Relaxed crystal structures

PdS (P42/m), relaxed in HSEsol:
{"group": "P4_2/m", "cell": {"a": 6.386, "c": 6.558}, "sites": [["Pd", "2c", 0, 0.5, 0], ["Pd", "2e", 0, 0, 0.25], ["Pd", "4j", 0.4679, 0.2563, 0], ["S", "8k", 0.1934, 0.3077, 0.2281]]}
